Relaxed structures from a DFT study of interstitial B at the coherent twin boundary on (10-12) in Ru (P63/mmc)

They can include metastable forms and reference structures, such as a clean host or a free molecule. Learned potentials proposed many of the starting structures, and made any amorphous part.

A guest at one site (BRu264), relaxed in r2SCAN:
265
Lattice="8.1128 -6.3332 0 8.1128 6.3332 0 0 0 34.8499" pbc="T T T"
Ru 2.705 -0.388 0.446
Ru 5.408 -0.389 0.445
Ru 8.112 -0.385 0.446
Ru 10.817 -0.388 0.444
Ru 13.523 -0.385 0.446
Ru 8.114 5.944 0.445
Ru 5.41 -4.135 0.961
Ru 8.112 -4.137 0.963
Ru 10.817 -4.137 0.959
Ru 5.409 2.196 0.963
Ru 8.112 2.198 0.961
Ru 10.817 2.197 0.96
Ru 4.057 -2.123 2.004
Ru 6.762 -2.123 2.002
Ru 9.461 -2.128 1.995
Ru 12.173 -2.128 1.995
Ru 6.76 4.21 2.002
Ru 9.465 4.21 2.004
Ru 1.351 0.469 2.547
Ru 4.058 0.469 2.547
Ru 6.759 0.47 2.543
Ru 9.462 0.47 2.535
Ru 12.172 0.47 2.535
Ru 14.876 0.47 2.543
Ru 8.108 -3.86 3.587
Ru 5.416 -3.844 3.594
Ru 10.817 -3.849 3.591
Ru 5.414 2.473 3.587
Ru 8.106 2.49 3.594
Ru 10.817 2.49 3.593
Ru 2.705 -1.262 4.099
Ru 5.412 -1.262 4.097
Ru 8.113 -1.266 4.097
Ru 10.817 -1.254 4.064
Ru 13.522 -1.266 4.097
Ru 8.11 5.071 4.097
Ru 1.344 0.726 5.179
Ru 4.065 0.726 5.179
Ru 6.762 0.727 5.179
Ru 14.872 0.727 5.179
Ru 9.454 0.75 5.154
Ru 12.18 0.75 5.154
Ru 4.063 -3.021 5.703
Ru 6.774 -3.023 5.715
Ru 9.453 -3.014 5.679
Ru 12.182 -3.014 5.679
Ru 6.747 3.31 5.715
Ru 9.459 3.312 5.703
Ru 10.817 -0.856 6.609
Ru 2.705 -1.065 6.68
Ru 5.411 -1.033 6.683
Ru 8.101 -1.007 6.68
Ru 13.533 -1.007 6.68
Ru 8.111 5.3 6.683
Ru 8.101 -4.653 7.334
Ru 2.705 1.568 7.299
Ru 5.42 1.68 7.334
Ru 8.109 1.706 7.328
Ru 10.817 1.724 7.321
Ru 13.526 1.706 7.328
B 10.817 -2.734 7.37
Ru 6.76 -2.759 8.634
Ru 1.348 -0.178 8.645
Ru 4.061 -0.178 8.645
Ru 6.763 -0.168 8.648
Ru 14.871 -0.168 8.648
Ru 9.463 -0.139 8.647
Ru 12.172 -0.139 8.647
Ru 6.762 3.574 8.634
Ru 4.06 -2.753 8.653
Ru 9.462 3.58 8.653
Ru 9.388 -2.741 8.861
Ru 12.247 -2.741 8.861
Ru 8.095 -4.683 9.978
Ru 2.705 1.627 10.006
Ru 5.427 1.65 9.978
Ru 8.116 1.686 9.955
Ru 10.817 1.697 9.951
Ru 13.518 1.686 9.955
Ru 2.705 -1.043 10.606
Ru 5.414 -1.046 10.612
Ru 8.121 -1.028 10.609
Ru 10.817 -1.024 10.607
Ru 13.514 -1.028 10.609
Ru 8.108 5.287 10.612
Ru 4.058 -3.035 11.569
Ru 6.765 -3.038 11.575
Ru 9.465 -3.033 11.576
Ru 12.17 -3.033 11.576
Ru 6.757 3.295 11.575
Ru 9.464 3.298 11.569
Ru 1.349 0.709 12.116
Ru 4.06 0.709 12.116
Ru 6.759 0.721 12.113
Ru 9.463 0.72 12.108
Ru 12.172 0.72 12.108
Ru 14.876 0.721 12.113
Ru 2.705 -1.281 13.189
Ru 5.411 -1.276 13.185
Ru 8.114 -1.276 13.181
Ru 10.817 -1.279 13.182
Ru 13.52 -1.276 13.181
Ru 8.11 5.058 13.185
Ru 5.408 -3.863 13.678
Ru 8.111 -3.865 13.68
Ru 10.817 -3.868 13.688
Ru 5.411 2.469 13.68
Ru 8.114 2.47 13.678
Ru 10.817 2.472 13.674
Ru 6.763 0.45 14.739
Ru 14.872 0.45 14.739
Ru 1.352 0.452 14.736
Ru 4.057 0.452 14.736
Ru 9.465 0.452 14.733
Ru 12.17 0.452 14.733
Ru 4.057 -2.141 15.274
Ru 6.762 -2.14 15.275
Ru 9.466 -2.143 15.275
Ru 12.169 -2.143 15.275
Ru 6.76 4.193 15.275
Ru 9.465 4.193 15.274
Ru 10.817 -4.15 16.315
Ru 5.409 -4.149 16.311
Ru 8.113 -4.149 16.313
Ru 5.408 2.184 16.313
Ru 8.113 2.184 16.311
Ru 10.817 2.181 16.314
Ru 2.705 -0.4 16.832
Ru 5.41 -0.4 16.83
Ru 8.114 -0.4 16.831
Ru 10.817 -0.398 16.828
Ru 13.521 -0.4 16.831
Ru 8.112 5.934 16.83
Ru 4.057 -2.417 17.894
Ru 6.761 -2.419 17.895
Ru 9.465 -2.419 17.895
Ru 12.169 -2.419 17.895
Ru 6.761 3.914 17.895
Ru 9.465 3.916 17.894
Ru 6.761 -5.002 18.414
Ru 9.465 -5.003 18.415
Ru 4.057 1.33 18.415
Ru 6.761 1.331 18.414
Ru 9.465 1.331 18.414
Ru 12.169 1.331 18.414
Ru 2.705 -0.677 19.451
Ru 5.409 -0.677 19.451
Ru 8.113 -0.677 19.45
Ru 10.817 -0.677 19.451
Ru 13.522 -0.677 19.45
Ru 8.113 5.656 19.451
Ru 5.409 -3.269 19.99
Ru 8.113 -3.27 19.991
Ru 10.817 -3.27 19.991
Ru 5.408 3.063 19.991
Ru 8.113 3.064 19.99
Ru 10.817 3.064 19.991
Ru 1.352 1.046 21.047
Ru 4.057 1.046 21.047
Ru 6.761 1.046 21.047
Ru 9.465 1.046 21.046
Ru 12.17 1.046 21.046
Ru 14.874 1.046 21.047
Ru 4.057 -1.543 21.54
Ru 6.761 -1.543 21.54
Ru 9.465 -1.543 21.54
Ru 12.169 -1.543 21.54
Ru 6.761 4.79 21.54
Ru 9.465 4.79 21.54
Ru 5.409 -3.533 22.618
Ru 8.113 -3.533 22.618
Ru 10.817 -3.533 22.618
Ru 5.409 2.801 22.618
Ru 8.113 2.801 22.618
Ru 10.817 2.801 22.617
Ru 2.705 0.22 23.15
Ru 8.113 0.22 23.149
Ru 10.817 0.22 23.15
Ru 13.521 0.22 23.149
Ru 8.113 -6.113 23.15
Ru 5.409 0.22 23.15
Ru 4.056 -1.777 24.116
Ru 6.761 -1.776 24.116
Ru 9.465 -1.776 24.116
Ru 12.169 -1.776 24.116
Ru 6.761 4.557 24.116
Ru 9.465 4.556 24.116
Ru 6.761 -4.505 24.755
Ru 9.465 -4.505 24.755
Ru 4.057 1.828 24.755
Ru 6.761 1.828 24.755
Ru 9.465 1.828 24.755
Ru 12.17 1.828 24.755
Ru 5.409 -2.653 26.063
Ru 8.113 -2.653 26.064
Ru 10.817 -2.653 26.064
Ru 2.705 -0.064 26.063
Ru 5.409 -0.064 26.061
Ru 8.113 -0.064 26.063
Ru 10.817 -0.064 26.061
Ru 13.522 -0.064 26.063
Ru 5.409 3.68 26.064
Ru 8.113 3.68 26.063
Ru 10.817 3.68 26.064
Ru 8.113 6.269 26.061
Ru 6.761 -4.503 27.371
Ru 9.465 -4.504 27.37
Ru 4.057 1.829 27.37
Ru 6.761 1.83 27.371
Ru 9.465 1.829 27.371
Ru 12.169 1.829 27.371
Ru 4.057 -1.771 28.01
Ru 6.76 -1.771 28.01
Ru 9.465 -1.771 28.01
Ru 12.17 -1.771 28.01
Ru 6.761 4.562 28.01
Ru 9.465 4.562 28.01
Ru 8.113 -6.108 28.978
Ru 2.705 0.225 28.977
Ru 5.409 0.225 28.978
Ru 8.113 0.225 28.977
Ru 10.817 0.225 28.978
Ru 13.521 0.225 28.977
Ru 5.409 -3.526 29.508
Ru 8.113 -3.526 29.507
Ru 10.817 -3.526 29.507
Ru 5.409 2.807 29.507
Ru 8.113 2.807 29.508
Ru 10.817 2.806 29.508
Ru 4.057 -1.535 30.585
Ru 6.761 -1.535 30.586
Ru 9.465 -1.536 30.585
Ru 12.17 -1.536 30.585
Ru 6.761 4.798 30.586
Ru 9.465 4.798 30.585
Ru 1.352 1.054 31.079
Ru 4.057 1.054 31.079
Ru 6.761 1.054 31.08
Ru 9.466 1.055 31.081
Ru 12.169 1.055 31.081
Ru 14.874 1.054 31.08
Ru 5.409 -3.262 32.134
Ru 8.114 -3.261 32.134
Ru 10.817 -3.262 32.134
Ru 5.408 3.072 32.134
Ru 8.112 3.072 32.134
Ru 10.817 3.074 32.137
Ru 2.705 -0.669 32.673
Ru 5.409 -0.667 32.675
Ru 8.113 -0.667 32.674
Ru 10.817 -0.666 32.674
Ru 13.522 -0.667 32.674
Ru 8.113 5.666 32.675
Ru 6.762 -4.99 33.712
Ru 9.465 -4.992 33.711
Ru 4.056 1.342 33.711
Ru 6.76 1.344 33.712
Ru 9.465 1.344 33.713
Ru 12.17 1.344 33.713
Ru 4.057 -2.405 34.232
Ru 6.761 -2.405 34.23
Ru 9.465 -2.407 34.23
Ru 12.17 -2.407 34.23
Ru 6.761 3.928 34.23
Ru 9.465 3.928 34.232

A guest at one site (BRu264), relaxed in r2SCAN:
265
Lattice="8.1128 -6.3332 0 8.1128 6.3332 0 0 0 34.8499" pbc="T T T"
Ru 2.705 -0.393 0.436
Ru 5.409 -0.39 0.438
Ru 8.113 -0.388 0.441
Ru 10.818 -0.388 0.441
Ru 13.521 -0.39 0.438
Ru 8.112 5.94 0.436
Ru 8.112 -4.14 0.949
Ru 10.818 -4.14 0.949
Ru 5.409 -4.14 0.957
Ru 5.408 2.193 0.957
Ru 8.113 2.194 0.96
Ru 10.817 2.194 0.96
Ru 4.057 -2.131 1.994
Ru 6.757 -2.129 1.988
Ru 9.465 -2.132 1.986
Ru 12.173 -2.129 1.988
Ru 6.761 4.202 1.994
Ru 9.465 4.201 1.996
Ru 1.352 0.459 2.526
Ru 4.06 0.457 2.53
Ru 6.758 0.467 2.531
Ru 9.465 0.465 2.534
Ru 12.172 0.467 2.531
Ru 14.87 0.457 2.53
Ru 5.406 -3.853 3.59
Ru 8.094 -3.859 3.557
Ru 10.836 -3.859 3.557
Ru 5.412 2.48 3.59
Ru 8.112 2.482 3.595
Ru 10.818 2.482 3.595
Ru 2.706 -1.267 4.089
Ru 5.412 -1.262 4.091
Ru 8.106 -1.26 4.074
Ru 10.824 -1.26 4.074
Ru 13.518 -1.262 4.091
Ru 8.111 5.066 4.089
Ru 1.352 0.723 5.139
Ru 4.065 0.725 5.158
Ru 6.753 0.742 5.157
Ru 9.465 0.733 5.162
Ru 12.178 0.742 5.157
Ru 14.865 0.725 5.158
Ru 9.465 -3.035 5.547
Ru 4.06 -3.018 5.705
Ru 6.759 -3.021 5.69
Ru 12.172 -3.021 5.69
Ru 6.757 3.315 5.705
Ru 9.465 3.309 5.699
Ru 8.119 -1.012 6.649
Ru 10.811 -1.012 6.649
Ru 2.704 -1.028 6.679
Ru 5.411 -1.015 6.678
Ru 13.519 -1.015 6.678
Ru 8.114 5.305 6.679
Ru 8.08 -4.702 7.244
Ru 2.737 1.631 7.244
Ru 5.407 1.702 7.316
Ru 8.121 1.698 7.321
Ru 10.809 1.698 7.321
Ru 13.524 1.702 7.316
Ru 9.465 -2.738 8.108
Ru 4.063 -2.736 8.622
Ru 6.761 -2.728 8.612
Ru 12.169 -2.728 8.612
Ru 9.465 -0.154 8.629
Ru 1.352 -0.141 8.642
Ru 4.044 -0.143 8.642
Ru 6.766 -0.142 8.64
Ru 12.165 -0.142 8.64
Ru 14.886 -0.143 8.642
Ru 6.754 3.597 8.622
Ru 9.465 3.592 8.643
Ru 5.398 1.718 9.944
Ru 8.113 1.709 9.944
Ru 10.817 1.709 9.944
Ru 13.532 1.718 9.944
Ru 8.123 -4.603 9.958
B 9.465 -2.688 10.006
Ru 2.695 1.731 9.958
Ru 2.699 -1.015 10.605
Ru 5.412 -1.034 10.594
Ru 8.089 -1.024 10.612
Ru 10.842 -1.024 10.612
Ru 13.519 -1.034 10.594
Ru 8.119 5.319 10.605
Ru 4.057 -3.022 11.57
Ru 6.748 -3.033 11.6
Ru 12.183 -3.033 11.6
Ru 6.761 3.311 11.57
Ru 9.465 3.315 11.563
Ru 9.465 -3.036 11.886
Ru 1.352 0.716 12.123
Ru 4.051 0.734 12.094
Ru 6.764 0.729 12.105
Ru 9.465 0.725 12.101
Ru 12.166 0.729 12.105
Ru 14.879 0.734 12.094
Ru 2.705 -1.269 13.187
Ru 5.408 -1.263 13.185
Ru 8.098 -1.258 13.214
Ru 10.832 -1.258 13.214
Ru 13.522 -1.263 13.185
Ru 8.113 5.065 13.187
Ru 5.397 -3.86 13.685
Ru 5.42 2.473 13.685
Ru 8.116 2.478 13.678
Ru 10.815 2.478 13.678
Ru 8.048 -3.884 13.77
Ru 10.883 -3.884 13.77
Ru 4.071 0.439 14.749
Ru 14.86 0.439 14.749
Ru 9.465 0.46 14.742
Ru 1.352 0.458 14.752
Ru 6.757 0.467 14.75
Ru 12.173 0.467 14.75
Ru 4.055 -2.138 15.281
Ru 6.754 -2.131 15.298
Ru 9.465 -2.141 15.301
Ru 12.176 -2.131 15.298
Ru 6.763 4.195 15.281
Ru 9.465 4.198 15.282
Ru 5.408 -4.146 16.326
Ru 8.111 -4.144 16.348
Ru 10.82 -4.144 16.348
Ru 5.41 2.187 16.326
Ru 8.114 2.19 16.321
Ru 10.816 2.19 16.321
Ru 2.706 -0.398 16.844
Ru 5.408 -0.394 16.847
Ru 8.112 -0.394 16.839
Ru 10.818 -0.394 16.839
Ru 13.522 -0.394 16.847
Ru 8.111 5.935 16.844
Ru 4.057 -2.415 17.905
Ru 6.76 -2.414 17.911
Ru 9.465 -2.416 17.913
Ru 12.171 -2.414 17.911
Ru 6.76 3.918 17.905
Ru 9.465 3.92 17.903
Ru 6.759 -5 18.431
Ru 9.465 -5.005 18.436
Ru 4.059 1.333 18.431
Ru 6.761 1.335 18.425
Ru 9.465 1.335 18.424
Ru 12.169 1.335 18.425
Ru 2.705 -0.676 19.463
Ru 5.409 -0.675 19.465
Ru 8.113 -0.673 19.461
Ru 10.817 -0.673 19.461
Ru 13.521 -0.675 19.465
Ru 8.113 5.657 19.463
Ru 5.409 -3.268 20.002
Ru 8.113 -3.269 20.004
Ru 10.818 -3.269 20.004
Ru 5.409 3.066 20.002
Ru 8.113 3.065 19.999
Ru 10.817 3.065 19.999
Ru 1.352 1.047 21.06
Ru 4.057 1.047 21.059
Ru 6.761 1.047 21.056
Ru 9.465 1.048 21.055
Ru 12.169 1.047 21.056
Ru 14.873 1.047 21.059
Ru 4.057 -1.542 21.55
Ru 6.761 -1.542 21.549
Ru 9.465 -1.542 21.549
Ru 12.169 -1.542 21.549
Ru 6.761 4.791 21.55
Ru 9.465 4.791 21.549
Ru 5.408 -3.533 22.626
Ru 8.113 -3.532 22.627
Ru 10.817 -3.532 22.627
Ru 5.409 2.8 22.626
Ru 8.113 2.801 22.625
Ru 10.818 2.801 22.625
Ru 8.113 -6.114 23.159
Ru 2.704 0.219 23.159
Ru 5.409 0.22 23.157
Ru 8.113 0.219 23.157
Ru 10.817 0.219 23.157
Ru 13.521 0.22 23.157
Ru 4.057 -1.777 24.122
Ru 6.761 -1.776 24.123
Ru 9.465 -1.776 24.122
Ru 12.169 -1.776 24.123
Ru 6.761 4.556 24.122
Ru 9.465 4.556 24.123
Ru 6.761 -4.507 24.76
Ru 9.465 -4.507 24.761
Ru 4.057 1.826 24.76
Ru 6.761 1.827 24.76
Ru 9.465 1.827 24.759
Ru 12.169 1.827 24.76
Ru 5.409 -2.656 26.067
Ru 8.113 -2.656 26.067
Ru 10.817 -2.656 26.067
Ru 2.704 -0.068 26.066
Ru 5.409 -0.068 26.066
Ru 8.113 -0.067 26.066
Ru 10.817 -0.067 26.066
Ru 13.521 -0.068 26.066
Ru 5.409 3.677 26.067
Ru 8.113 3.677 26.067
Ru 10.817 3.677 26.067
Ru 8.113 6.266 26.066
Ru 6.761 -4.507 27.372
Ru 9.465 -4.506 27.372
Ru 4.057 1.826 27.372
Ru 6.761 1.826 27.372
Ru 9.465 1.827 27.372
Ru 12.169 1.826 27.372
Ru 4.057 -1.774 28.01
Ru 6.761 -1.773 28.01
Ru 9.465 -1.773 28.01
Ru 12.169 -1.773 28.01
Ru 6.761 4.559 28.01
Ru 9.465 4.559 28.01
Ru 8.113 -6.111 28.976
Ru 2.705 0.222 28.976
Ru 5.409 0.222 28.976
Ru 8.113 0.222 28.977
Ru 10.817 0.222 28.977
Ru 13.521 0.222 28.976
Ru 5.409 -3.53 29.507
Ru 8.113 -3.53 29.506
Ru 10.817 -3.53 29.506
Ru 5.409 2.803 29.507
Ru 8.113 2.804 29.507
Ru 10.817 2.804 29.507
Ru 4.057 -1.54 30.583
Ru 6.761 -1.54 30.583
Ru 9.465 -1.539 30.584
Ru 12.169 -1.54 30.583
Ru 6.761 4.793 30.583
Ru 9.465 4.794 30.584
Ru 9.465 1.05 31.077
Ru 1.352 1.05 31.075
Ru 4.057 1.05 31.076
Ru 6.761 1.051 31.077
Ru 12.169 1.051 31.077
Ru 14.873 1.05 31.076
Ru 5.409 -3.264 32.132
Ru 8.113 -3.265 32.13
Ru 10.817 -3.265 32.13
Ru 5.409 3.069 32.132
Ru 8.113 3.069 32.133
Ru 10.817 3.069 32.133
Ru 2.705 -0.671 32.67
Ru 5.409 -0.672 32.67
Ru 8.113 -0.671 32.67
Ru 10.817 -0.671 32.67
Ru 13.521 -0.672 32.67
Ru 8.112 5.662 32.67
Ru 6.76 -4.996 33.704
Ru 9.465 -4.998 33.701
Ru 4.058 1.337 33.704
Ru 6.761 1.339 33.707
Ru 9.465 1.338 33.709
Ru 12.169 1.339 33.707
Ru 4.057 -2.41 34.226
Ru 6.761 -2.411 34.223
Ru 9.465 -2.411 34.222
Ru 12.17 -2.411 34.223
Ru 6.76 3.923 34.226
Ru 9.465 3.922 34.226

A guest at one site (BRu264), relaxed in r2SCAN:
265
Lattice="8.1128 -6.3332 0 8.1128 6.3332 0 0 0 34.8499" pbc="T T T"
Ru 2.705 -0.398 0.446
Ru 5.409 -0.396 0.447
Ru 8.113 -0.398 0.446
Ru 10.818 -0.396 0.447
Ru 13.522 -0.398 0.446
Ru 8.113 5.935 0.446
Ru 5.409 -4.147 0.966
Ru 8.113 -4.149 0.963
Ru 10.818 -4.147 0.966
Ru 5.409 2.187 0.964
Ru 8.113 2.187 0.965
Ru 10.817 2.187 0.964
Ru 4.055 -2.139 2.002
Ru 6.759 -2.14 1.996
Ru 9.468 -2.14 1.996
Ru 12.171 -2.139 2.002
Ru 6.76 4.194 2.004
Ru 9.466 4.194 2.004
Ru 1.35 0.455 2.542
Ru 4.056 0.456 2.54
Ru 6.76 0.457 2.541
Ru 9.466 0.457 2.541
Ru 12.17 0.456 2.54
Ru 14.876 0.455 2.542
Ru 5.411 -3.863 3.598
Ru 8.113 -3.858 3.603
Ru 10.815 -3.863 3.598
Ru 5.406 2.479 3.597
Ru 8.113 2.475 3.598
Ru 10.82 2.479 3.597
Ru 2.705 -1.272 4.097
Ru 5.407 -1.274 4.087
Ru 8.113 -1.277 4.069
Ru 10.819 -1.274 4.087
Ru 13.521 -1.272 4.097
Ru 8.113 5.062 4.095
Ru 1.356 0.718 5.173
Ru 4.061 0.715 5.164
Ru 6.762 0.722 5.17
Ru 9.464 0.722 5.17
Ru 12.165 0.715 5.164
Ru 14.87 0.718 5.173
Ru 4.063 -3.031 5.697
Ru 6.758 -3.035 5.702
Ru 9.468 -3.035 5.702
Ru 12.164 -3.031 5.697
Ru 6.762 3.301 5.709
Ru 9.464 3.301 5.709
Ru 5.389 -1.03 6.648
Ru 8.113 -0.966 6.615
Ru 10.837 -1.03 6.648
Ru 2.703 -1.039 6.689
Ru 13.523 -1.039 6.689
Ru 8.113 5.294 6.672
Ru 8.113 -4.677 7.308
Ru 2.717 1.643 7.301
Ru 13.509 1.643 7.301
Ru 5.402 1.715 7.326
Ru 8.113 1.694 7.317
Ru 10.825 1.715 7.326
Ru 6.65 -2.876 8.64
Ru 9.576 -2.876 8.64
Ru 4.055 -2.764 8.64
Ru 12.171 -2.764 8.64
B 8.113 -1.516 8.64
Ru 1.323 -0.178 8.64
Ru 4.081 -0.172 8.64
Ru 12.145 -0.172 8.64
Ru 14.903 -0.178 8.64
Ru 6.637 -0.122 8.64
Ru 9.589 -0.122 8.64
Ru 6.768 3.582 8.64
Ru 9.458 3.582 8.64
Ru 8.113 -4.677 9.971
Ru 2.717 1.643 9.978
Ru 13.509 1.643 9.978
Ru 5.402 1.715 9.953
Ru 8.113 1.694 9.962
Ru 10.825 1.715 9.953
Ru 2.703 -1.039 10.59
Ru 5.389 -1.03 10.631
Ru 10.837 -1.03 10.631
Ru 13.523 -1.039 10.59
Ru 8.113 5.294 10.608
Ru 8.113 -0.966 10.664
Ru 4.063 -3.031 11.582
Ru 6.758 -3.035 11.577
Ru 9.468 -3.035 11.577
Ru 12.164 -3.031 11.582
Ru 6.762 3.301 11.57
Ru 9.464 3.301 11.57
Ru 1.356 0.718 12.107
Ru 4.061 0.715 12.115
Ru 6.762 0.722 12.109
Ru 9.464 0.722 12.109
Ru 12.165 0.715 12.115
Ru 14.87 0.718 12.107
Ru 2.705 -1.272 13.182
Ru 5.407 -1.274 13.192
Ru 8.113 -1.277 13.211
Ru 10.819 -1.274 13.192
Ru 13.521 -1.272 13.182
Ru 8.113 5.062 13.185
Ru 5.411 -3.863 13.682
Ru 8.113 -3.858 13.676
Ru 10.815 -3.863 13.682
Ru 5.406 2.479 13.682
Ru 8.113 2.475 13.681
Ru 10.82 2.479 13.682
Ru 1.35 0.455 14.737
Ru 4.056 0.456 14.739
Ru 6.76 0.457 14.739
Ru 9.466 0.457 14.739
Ru 12.17 0.456 14.739
Ru 14.876 0.455 14.737
Ru 4.055 -2.139 15.277
Ru 6.759 -2.14 15.283
Ru 9.468 -2.14 15.283
Ru 12.171 -2.139 15.277
Ru 6.76 4.194 15.276
Ru 9.466 4.194 15.276
Ru 5.409 -4.147 16.313
Ru 8.113 -4.149 16.316
Ru 10.818 -4.147 16.313
Ru 5.409 2.187 16.316
Ru 8.113 2.187 16.314
Ru 10.817 2.187 16.316
Ru 2.705 -0.398 16.833
Ru 5.409 -0.396 16.832
Ru 8.113 -0.398 16.834
Ru 10.818 -0.396 16.832
Ru 13.522 -0.398 16.833
Ru 8.113 5.935 16.833
Ru 4.057 -2.417 17.898
Ru 6.761 -2.418 17.899
Ru 9.465 -2.418 17.899
Ru 12.169 -2.417 17.898
Ru 6.761 3.917 17.896
Ru 9.465 3.917 17.896
Ru 6.761 -5.003 18.417
Ru 9.465 -5.003 18.417
Ru 4.056 1.332 18.416
Ru 6.761 1.332 18.416
Ru 9.465 1.332 18.416
Ru 12.17 1.332 18.416
Ru 2.705 -0.676 19.452
Ru 5.409 -0.677 19.453
Ru 8.113 -0.677 19.453
Ru 10.817 -0.677 19.453
Ru 13.521 -0.676 19.452
Ru 8.113 5.656 19.453
Ru 5.409 -3.27 19.993
Ru 8.113 -3.271 19.995
Ru 10.818 -3.27 19.993
Ru 5.409 3.063 19.993
Ru 8.113 3.064 19.991
Ru 10.817 3.063 19.993
Ru 1.353 1.045 21.049
Ru 4.057 1.045 21.049
Ru 6.761 1.044 21.049
Ru 9.465 1.044 21.049
Ru 12.169 1.045 21.049
Ru 14.874 1.045 21.049
Ru 4.057 -1.545 21.542
Ru 6.761 -1.545 21.542
Ru 9.465 -1.545 21.542
Ru 12.17 -1.545 21.542
Ru 6.761 4.788 21.542
Ru 9.465 4.788 21.542
Ru 5.409 -3.535 22.62
Ru 8.113 -3.535 22.62
Ru 10.817 -3.535 22.62
Ru 5.409 2.799 22.62
Ru 8.113 2.798 22.62
Ru 10.817 2.799 22.62
Ru 8.113 -6.116 23.151
Ru 2.705 0.217 23.15
Ru 5.409 0.217 23.151
Ru 8.113 0.217 23.15
Ru 10.817 0.217 23.151
Ru 13.521 0.217 23.15
Ru 4.057 -1.78 24.118
Ru 6.761 -1.779 24.118
Ru 9.465 -1.779 24.118
Ru 12.17 -1.78 24.118
Ru 6.761 4.554 24.118
Ru 9.465 4.554 24.118
Ru 6.761 -4.51 24.757
Ru 9.465 -4.51 24.757
Ru 4.057 1.823 24.757
Ru 6.761 1.824 24.757
Ru 9.465 1.824 24.757
Ru 12.169 1.823 24.757
Ru 5.409 -2.659 26.065
Ru 8.113 -2.659 26.065
Ru 10.817 -2.659 26.065
Ru 2.705 -0.07 26.065
Ru 5.409 -0.069 26.065
Ru 8.113 -0.07 26.065
Ru 10.817 -0.069 26.065
Ru 13.521 -0.07 26.065
Ru 5.409 3.675 26.065
Ru 8.113 3.675 26.065
Ru 10.818 3.675 26.065
Ru 8.113 6.264 26.065
Ru 6.761 -4.51 27.372
Ru 9.465 -4.51 27.372
Ru 4.057 1.823 27.372
Ru 6.761 1.824 27.372
Ru 9.465 1.824 27.372
Ru 12.169 1.823 27.372
Ru 4.057 -1.78 28.012
Ru 6.761 -1.779 28.011
Ru 9.465 -1.779 28.011
Ru 12.17 -1.78 28.012
Ru 6.761 4.554 28.012
Ru 9.465 4.554 28.012
Ru 8.113 -6.116 28.978
Ru 2.705 0.217 28.979
Ru 5.409 0.217 28.978
Ru 8.113 0.217 28.979
Ru 10.817 0.217 28.978
Ru 13.521 0.217 28.979
Ru 5.409 -3.535 29.509
Ru 8.113 -3.535 29.509
Ru 10.817 -3.535 29.509
Ru 5.409 2.799 29.51
Ru 8.113 2.798 29.509
Ru 10.817 2.799 29.51
Ru 4.057 -1.545 30.587
Ru 6.761 -1.545 30.587
Ru 9.465 -1.545 30.587
Ru 12.17 -1.545 30.587
Ru 6.761 4.788 30.588
Ru 9.465 4.788 30.588
Ru 1.353 1.045 31.081
Ru 4.057 1.045 31.081
Ru 6.761 1.044 31.081
Ru 9.465 1.044 31.081
Ru 12.169 1.045 31.081
Ru 14.874 1.045 31.081
Ru 5.409 -3.27 32.137
Ru 8.113 -3.271 32.135
Ru 10.818 -3.27 32.137
Ru 5.409 3.063 32.137
Ru 8.113 3.064 32.138
Ru 10.817 3.063 32.137
Ru 2.705 -0.676 32.677
Ru 5.409 -0.677 32.676
Ru 8.113 -0.677 32.676
Ru 10.817 -0.677 32.676
Ru 13.521 -0.676 32.677
Ru 8.113 5.656 32.676
Ru 6.761 -5.003 33.712
Ru 9.465 -5.003 33.712
Ru 4.056 1.332 33.713
Ru 6.761 1.332 33.713
Ru 9.465 1.332 33.713
Ru 12.17 1.332 33.713
Ru 4.057 -2.417 34.231
Ru 6.761 -2.418 34.23
Ru 9.465 -2.418 34.23
Ru 12.169 -2.417 34.231
Ru 6.761 3.917 34.233
Ru 9.465 3.917 34.233
